Relaxed point defects in SrLaScO4 (Cmc21)

Each is one defect in a periodic cell, named by the atoms that it adds and removes. Nearby atoms may have rearranged, and its site needn't be the most stable one. Unless it was free, the lattice is the bulk crystal's, which may come from another functional.

O in place of one Sr atom (La12O49Sc12Sr11, charge -4), loosely relaxed in r2SCAN:
84
Lattice="0 0 -11.6821 8.5296 6.2167 -5.841 8.5296 -6.2167 -5.841" pbc="T T T"
O 14.327 -0.932 -20.575
La 13.996 1.355 -20.457
O 12.815 -2.872 -18.89
Sr 11.325 1.346 -17.571
Sc 11.329 -3.268 -17.454
O 13.887 0.932 -17.539
La 14.163 -1.37 -17.41
Sc 8.515 3.135 -17.397
La 8.67 -1.395 -17.325
O 11.169 -1.059 -17.242
O 8.881 5.132 -17.159
O 12.642 3.117 -16.079
O 7.113 -3.261 -15.968
O 7.054 3.07 -16.018
O 10.105 -3.311 -15.823
O 9.829 2.802 -15.828
O 14.1 -1.049 -14.995
O 8.501 -0.933 -14.926
La 13.823 1.252 -14.855
Sr 5.788 -1.352 -14.741
Sr 8.517 4.969 -14.662
Sr 11.292 -1.371 -14.642
Sc 8.544 -3.273 -14.496
Sc 5.706 3.11 -14.481
Sc 11.322 3.163 -14.475
La 8.455 1.306 -14.377
O 5.974 1.033 -14.254
O 11.416 1.036 -14.231
O 8.927 -5.226 -14.01
O 7.073 -3.182 -13.071
O 12.74 -2.866 -13.064
O 4.271 -2.726 -13.044
O 9.884 -2.702 -12.987
O 7.161 3.26 -13.041
O 10.064 3.565 -12.917
O 3.204 0.876 -12.084
O 8.73 0.944 -12.081
Sr 5.729 1.282 -11.712
Sc 5.68 -3.047 -11.622
Sc 11.309 -3.028 -11.56
Sr 11.364 1.344 -11.601
Sr 8.634 -4.952 -11.527
La 2.672 -1.261 -11.504
Sc 8.548 3.274 -11.526
La 8.506 -1.346 -11.363
La 14.053 -1.328 -11.394
O 6.109 -1.036 -11.249
O 11.628 -1.004 -11.213
O 13.864 0.832 -11.15
O 7.975 5.193 -11.15
O 4.306 2.915 -10.224
O 12.833 3.028 -10.192
O 9.852 -3.039 -10.14
O 7.147 2.671 -10.078
O 9.952 2.962 -10.08
O 7.014 -3.428 -10.011
O 8.724 -0.588 -9.168
O 2.823 -0.915 -9.079
O 9.29 -5.353 -9.044
Sr 5.76 -1.314 -8.734
Sr 11.19 -1.334 -8.7
Sc 5.627 3.031 -8.693
Sc 11.418 3.278 -8.69
La 8.618 1.528 -8.56
La 2.832 1.316 -8.487
Sr 8.141 5.193 -8.489
Sc 8.36 -3.625 -8.421
O 11.594 1.099 -8.408
O 5.389 1.007 -8.301
O 6.959 -4.957 -7.508
O 4.436 -3.073 -7.306
O 9.97 -3.083 -7.271
O 7.283 -2.353 -7.156
O 7.047 3.323 -7.185
O 9.986 3.272 -7.202
O 8.524 0.95 -6.147
O 2.812 0.996 -6.056
Sc 6.021 -3.53 -5.987
Sr 5.71 1.398 -5.844
La 3.297 -1.36 -5.659
O 5.499 -0.908 -5.496
O 4.259 2.901 -4.265
O 3.151 -0.903 -3.287
La 2.89 1.339 -2.83
